Relaxed crystal structures

FeF3 (R-3), relaxed in r2SCAN+U:
{"group": "R-3", "cell": {"a": 5.288, "c": 13.934}, "sites": [["Fe", "6c", 0, 0, 0.3323], ["F", "18f", 0.3804, -0.0012, 0.0744]]}

Cs2FeSnF6 (Immm), relaxed in r2SCAN+U:
{"group": "Immm", "cell": {"a": 6.291, "b": 6.382, "c": 9.036}, "sites": [["Cs", "4i", 0, 0, 0.2477], ["Fe", "2b", 0, 0.5, 0.5], ["Sn", "2d", 0.5, 0, 0.5], ["F", "4j", 0.5, 0, 0.2367], ["F", "8n", 0.2707, 0.2348, 0]]}
